Relaxed structures: amorphous Co72Nb16Ge12

A learned potential made each cell by melting and quenching, and DFT then relaxed it at 0 K.

A cell of the glass, with its volume free (72 Co, 12 Ge and 16 Nb atoms), relaxed in r2SCAN:
100
Lattice="10.7477 0 0 0 10.7477 0 0 0 10.7477" pbc="T T T"
Nb 5.163 4.769 0.013
Co 7.457 3.438 0.063
Co 0.191 1.279 0.501
Nb 9.672 5.377 0.461
Co 7.322 6.049 0.517
Co 9.122 7.936 0.538
Co 4.245 0.476 0.624
Co 2.603 4.542 0.632
Co 7.063 0.094 1.186
Co 2.465 2.116 1.233
Co 6.973 8.499 1.196
Co 9.59 10.385 1.328
Co 4.949 2.684 1.364
Co 0.528 3.446 1.447
Co 9.148 2.551 1.577
Nb 3.043 7.402 1.63
Co 4.722 9.253 1.55
Nb 1.867 10.217 1.8
Co 0.073 8.158 2.013
Ge 1.026 5.882 2.232
Ge 5.803 6.614 2.18
Nb 7.265 4.193 2.48
Co 3.999 4.974 2.518
Co 8.461 6.66 2.53
Co 0.489 1.356 2.904
Co 8.516 9.067 2.919
Co 8.502 0.845 3.037
Ge 6.198 1.48 2.972
Co 9.892 4.785 2.99
Co 3.478 1.272 3.104
Co 6.228 9.794 3.337
Nb 1.828 3.589 3.584
Ge 3.767 9.61 3.725
Co 10.609 9.824 3.653
Co 4.731 3.228 3.805
Co 1.728 8.06 3.823
Co 4.539 7.474 3.865
Ge 9.485 2.777 4.079
Co 10.152 7.117 4.153
Co 5.874 5.329 4.393
Nb 7.261 7.657 4.576
Co 8.262 5.284 4.716
Ge 3.18 5.776 4.686
Co 7.055 2.933 4.775
Nb 1.791 0.095 4.884
Co 5.248 1.035 5.216
Nb 7.667 0.206 5.265
Co 9.155 9.105 5.342
Co 0.699 2.338 5.473
Ge 3.215 2.304 5.482
Co 10.358 4.664 5.561
Co 5.383 9.347 5.572
Co 1.125 6.42 5.713
Co 2.961 8.341 5.914
Co 0.591 8.772 5.885
Ge 5.225 7.025 6.169
Nb 5.007 4.136 6.337
Co 9.06 2.274 6.356
Ge 10.419 0.351 6.466
Co 1.889 4.28 6.492
Co 9.562 7.029 6.453
Co 3.662 10.621 6.594
Co 7.692 4.134 6.709
Co 6.73 1.996 6.962
Co 7.401 6.294 7.041
Co 3.197 6.13 7.192
Nb 7.43 8.818 7.309
Co 4.474 2.017 7.607
Co 5.84 10.684 7.556
Co 0.002 3.189 7.671
Nb 2.011 1.711 7.756
Co 9.918 9.276 7.824
Co 9.631 5.199 7.902
Co 1.773 9.877 7.917
Co 8.256 0.476 8.012
Nb 1.147 7.427 8.063
Nb 4.257 8.512 8.19
Co 5.347 5.987 8.394
Co 8.336 2.817 8.56
Co 5.906 3.639 8.644
Co 3.369 4.2 8.591
Co 10.499 0.989 8.855
Co 3.934 0.136 9.009
Co 9.32 7.275 9.043
Co 7.69 5.081 9.127
Ge 0.906 4.955 9.156
Ge 6.961 7.509 9.487
Nb 6.241 1.392 9.716
Ge 3.16 6.457 9.712
Co 1.464 2.865 9.915
Co 8.16 9.705 9.909
Co 3.791 2.392 9.953
Co 9.955 3.256 10.04
Co 1.995 0.494 10.101
Nb 0.205 9.381 10.118
Co 5.699 9.669 10.096
Co 2.832 8.953 10.278
Co 8.691 1.216 10.422
Co 0.918 6.956 10.644
Co 5.02 7.423 10.713

A cell of the glass, with its volume free (72 Co, 12 Ge and 16 Nb atoms), relaxed in r2SCAN:
100
Lattice="10.7267 0 0 0 10.7267 0 0 0 10.7267" pbc="T T T"
Nb 3.952 0.702 0.044
Co 10.377 0.903 0.302
Co 7.359 4.009 0.293
Co 5.641 8.891 0.592
Co 1.099 4.298 0.667
Co 5.053 4.87 0.732
Co 6.936 6.459 0.726
Co 9.361 5.249 0.752
Ge 8.048 1.651 0.88
Nb 8.186 9.612 0.952
Co 5.582 2.404 1.249
Co 0.498 6.592 1.247
Co 10.675 9.181 1.216
Co 1.873 0.086 1.375
Co 3.134 3.34 1.366
Co 4.296 7.234 1.543
Co 9.691 3.082 1.69
Co 2.065 8.2 1.695
Ge 5.833 0.193 2.142
Co 1.142 2.206 2.103
Ge 9.055 7.189 2.128
Co 3.845 9.674 2.291
Co 2.554 5.725 2.351
Co 9.754 0.622 2.48
Co 7.883 4.853 2.575
Co 5.67 5.992 2.836
Co 4.9 3.779 2.908
Nb 6.517 8.353 2.959
Nb 3.537 1.384 3.188
Nb 10.619 4.824 3.198
Co 9.303 9.106 3.402
Co 0.58 7.46 3.543
Nb 0.978 9.998 3.534
Co 2.336 3.78 3.673
Co 7.628 10.72 3.66
Nb 8.306 2.482 3.78
Nb 3.449 7.864 3.921
Co 6.012 1.781 4.065
Co 8.092 6.576 4.199
Ge 0.289 2.11 4.319
Co 6.481 4.71 4.525
Co 4.072 5.358 4.483
Co 5.49 9.889 4.593
Co 2.999 10.252 4.732
Co 1.8 5.892 4.851
Co 9.557 0.286 4.974
Co 4.529 3.206 5.186
Co 8.955 4.386 5.159
Co 5.695 7.171 5.208
Ge 7.978 8.706 5.318
Co 2.317 2.059 5.504
Ge 10.233 6.364 5.623
Co 10.373 8.85 5.622
Co 0.621 4.077 5.761
Co 1.798 8.183 5.807
Ge 4.453 0.976 5.944
Ge 7.059 3.185 6.13
Nb 7.208 0.575 6.3
Nb 1.151 0.089 6.394
Co 3.465 6.57 6.4
Ge 2.804 4.202 6.592
Co 5.281 5.018 6.625
Nb 4.123 9.053 6.615
Nb 9.677 2.375 6.804
Nb 7.545 6.023 6.761
Co 6.609 8.836 7.064
Co 9.364 10.356 7.303
Co 1.268 6.347 7.456
Co 5.017 2.941 7.592
Co 9.787 4.847 7.553
Co 5.268 7.019 7.815
Nb 9.424 7.73 7.919
Co 0.963 8.965 7.94
Nb 2.714 1.806 8.095
Co 5.339 0.542 8.175
Co 7.765 3.432 8.333
Co 3.081 10.167 8.534
Co 0.206 1.217 8.618
Co 1.223 3.833 8.554
Co 3.596 5.322 8.586
Co 2.949 7.662 8.58
Ge 7.569 9.769 8.922
Co 8.479 1.207 9.128
Co 5.971 5.014 9.093
Co 5.123 9.15 9.097
Co 7.036 7.461 9.301
Co 8.33 5.548 9.374
Ge 6.022 2.472 9.638
Ge 0.134 5.806 9.55
Co 9.956 9.769 9.567
Nb 9.833 3.256 9.823
Co 3.761 3.402 9.877
Co 1.003 7.975 10.048
Co 1.39 10.355 9.952
Co 4.826 6.881 10.088
Co 6.425 0.346 10.497
Co 1.619 2.16 10.455
Co 9.259 7.594 10.463
Co 3.268 8.853 10.625
Co 2.595 6.171 10.68

A cell of the glass, with its volume free (72 Co, 12 Ge and 16 Nb atoms), relaxed in r2SCAN:
100
Lattice="10.7276 0 0 0 10.7276 0 0 0 10.7276" pbc="T T T"
Ge 7.226 7.819 0.247
Nb 6.152 5.178 0.29
Co 10.002 2.37 0.413
Co 0.672 6.666 0.494
Co 1.305 0.91 0.581
Nb 1.839 3.812 0.658
Co 2.923 8.001 0.716
Co 5.423 9.215 1.012
Ge 3.673 5.788 1.133
Co 9.335 8.347 1.302
Co 10.335 4.762 1.389
Co 9.928 0.047 1.472
Co 4.459 3.515 1.573
Nb 5.316 1.07 1.698
Co 8.099 5.825 1.696
Ge 8.007 1.848 1.796
Ge 0.881 8.636 2.101
Co 3.035 10.003 2.164
Ge 2.797 1.859 2.338
Co 7.69 10.091 2.261
Co 0.241 2.321 2.492
Co 6.558 3.596 2.613
Co 1.939 6.492 2.604
Co 4.29 7.743 2.723
Co 7.188 7.81 2.713
Co 5.554 5.762 2.769
Co 9.051 3.69 3.016
Co 0.938 0.205 3.094
Nb 10.109 6.609 3.223
Ge 5.317 9.734 3.44
Co 0.663 4.333 3.518
Nb 3.132 4.485 3.571
Co 9.711 9.264 3.585
Co 9.115 0.816 3.74
Co 6.691 1.164 3.813
Co 4.678 2.445 4.038
Co 7.678 5.497 3.976
Co 3.187 0.298 4.327
Nb 2.048 8.662 4.406
Co 1.965 2.21 4.498
Co 7.395 9.693 4.612
Co 3.727 6.729 4.741
Co 7.618 3.154 4.769
Ge 5.471 4.666 4.925
Co 1.394 6.092 4.935
Nb 6.174 7.361 4.947
Co 8.589 7.58 5.003
Nb 10.261 2.449 5.142
Co 0.736 0.141 5.358
Co 4.328 9.005 5.566
Nb 9.512 5.158 5.693
Nb 5.168 0.683 5.875
Co 1.413 3.975 5.869
Ge 9.321 9.999 5.905
Co 7.776 1.076 6.027
Ge 0.017 7.641 6.046
Co 3.677 3.156 6.114
Co 6.04 2.975 6.563
Co 7.035 5.372 6.637
Ge 3.081 5.519 6.662
Co 2.596 10.22 6.699
Co 2.29 7.743 6.796
Co 6.648 9.531 6.803
Co 1.814 1.766 6.902
Co 8.398 3.103 7.037
Co 10.269 1.122 7.434
Co 0.705 5.656 7.381
Nb 4.957 7.461 7.541
Nb 8.43 7.67 7.532
Co 10.604 3.466 7.63
Co 0.42 9.533 7.677
Co 4.904 4.864 7.989
Co 4.561 10.077 8.011
Co 8.478 10.423 8.11
Co 6.725 1.284 8.173
Co 8.938 5.255 8.249
Co 2.299 3.847 8.299
Nb 4.314 2.168 8.425
Co 6.878 3.848 8.69
Co 2.084 0.396 8.828
Co 0.146 7.317 8.752
Co 2.747 8.697 8.78
Co 6.781 6.373 8.882
Co 8.757 2.148 9.113
Co 6.5 9.023 9.067
Co 0.923 2.31 9.351
Nb 2.525 6.226 9.362
Co 10.256 0.378 9.666
Co 0.198 4.784 9.662
Co 9.181 8.831 9.661
Co 5.424 0.363 9.938
Co 4.138 4.137 9.991
Co 4.814 7.325 10.076
Co 9.185 6.523 10.31
Nb 0.856 9.178 10.317
Ge 8.571 4.177 10.519
Ge 3.489 10.12 10.538
Nb 7.726 0.043 10.575
Co 6.216 2.573 10.554
Co 3.425 1.87 10.671

A cell of the glass, with its volume free (72 Co, 12 Ge and 16 Nb atoms), relaxed in r2SCAN:
100
Lattice="10.7322 0 0 0 10.7322 0 0 0 10.7322" pbc="T T T"
Co 0.95 4.028 0.01
Co 3.393 2.658 0.08
Co 9.375 7.842 0.487
Co 4.801 0.394 0.566
Ge 1.302 0.583 0.571
Nb 7.286 6.189 0.633
Nb 5.105 4.487 0.815
Co 2.738 5.144 0.754
Co 7.558 3.58 0.882
Co 4.594 7.232 0.931
Co 1.437 7.048 1.025
Co 9.802 5.587 1.081
Nb 7.465 1.034 1.343
Nb 6.493 8.964 1.45
Ge 9.805 3.268 1.625
Nb 3.176 9.407 1.673
Co 1.382 2.569 1.903
Co 0.594 9.507 1.998
Co 10.082 0.919 2.053
Ge 3.503 1.434 2.162
Co 5.776 2.527 2.419
Co 8.855 9.378 2.356
Co 3.445 3.713 2.696
Nb 1.125 4.939 2.824
Co 8.294 7.083 2.766
Ge 10.523 7.392 2.77
Co 7.271 4.716 2.867
Ge 3.806 6.007 2.932
Co 6.042 6.632 2.99
Co 2.123 7.526 3.23
Co 8.133 2.579 3.293
Nb 5.474 10.712 3.398
Co 9.495 4.971 3.543
Co 4.506 8.343 3.475
Co 1.741 0.713 3.617
Co 7.995 0.206 3.744
Co 10.506 2.594 3.915
Co 6.966 8.576 4.234
Ge 10.296 0.253 4.323
Co 4.116 1.914 4.344
Nb 5.366 4.257 4.357
Co 1.052 9.147 4.403
Co 2.004 2.978 4.52
Co 9.331 8.697 4.71
Co 3.351 10.223 4.813
Co 6.51 1.948 4.924
Co 2.669 5.301 4.968
Co 0.426 6.674 4.963
Nb 8.023 6.318 5.148
Co 8.02 3.844 5.253
Co 5.149 6.639 5.32
Co 8.807 1.652 5.744
Nb 10.606 4.371 5.68
Nb 2.823 7.82 5.733
Co 5.263 8.983 5.758
Co 7.337 10.431 5.905
Co 5.09 0.588 6.151
Co 2.893 1.386 6.317
Co 0.586 1.821 6.264
Co 1.524 10.274 6.424
Co 4.628 2.891 6.595
Co 0.174 8.295 6.591
Co 9.861 10.35 6.552
Ge 2.299 3.763 6.849
Co 6.249 4.571 6.817
Co 8.31 8.392 6.862
Co 4.059 5.467 7.196
Co 1.625 6.148 7.233
Co 9.981 6.358 7.257
Ge 6.433 6.989 7.299
Ge 8.621 4.346 7.508
Co 3.543 10.041 7.515
Nb 6.871 2.009 7.625
Co 4.3 7.831 7.803
Co 5.981 9.879 7.797
Ge 9.8 1.781 8.082
Co 1.884 8.464 8.228
Co 8.327 10.538 8.232
Co 0.28 3.945 8.279
Co 0.432 10.53 8.602
Co 4.57 1.077 8.749
Co 9.814 8.475 8.707
Nb 1.961 1.955 8.81
Co 4.688 3.633 8.8
Co 8.399 6.339 8.967
Co 2.634 4.653 9.14
Co 6.971 4.226 9.336
Co 5.459 6.054 9.306
Nb 7.262 8.43 9.482
Nb 0.33 6.274 9.553
Co 8.149 1.998 9.786
Ge 3.131 6.972 9.769
Co 2.864 10.442 9.788
Co 6.588 0.092 9.854
Co 4.746 9.029 9.91
Co 9.286 4.185 9.951
Co 10.525 2.033 10.338
Co 5.851 2.339 10.393
Ge 0.894 8.862 10.391
Nb 9.327 10.381 10.627
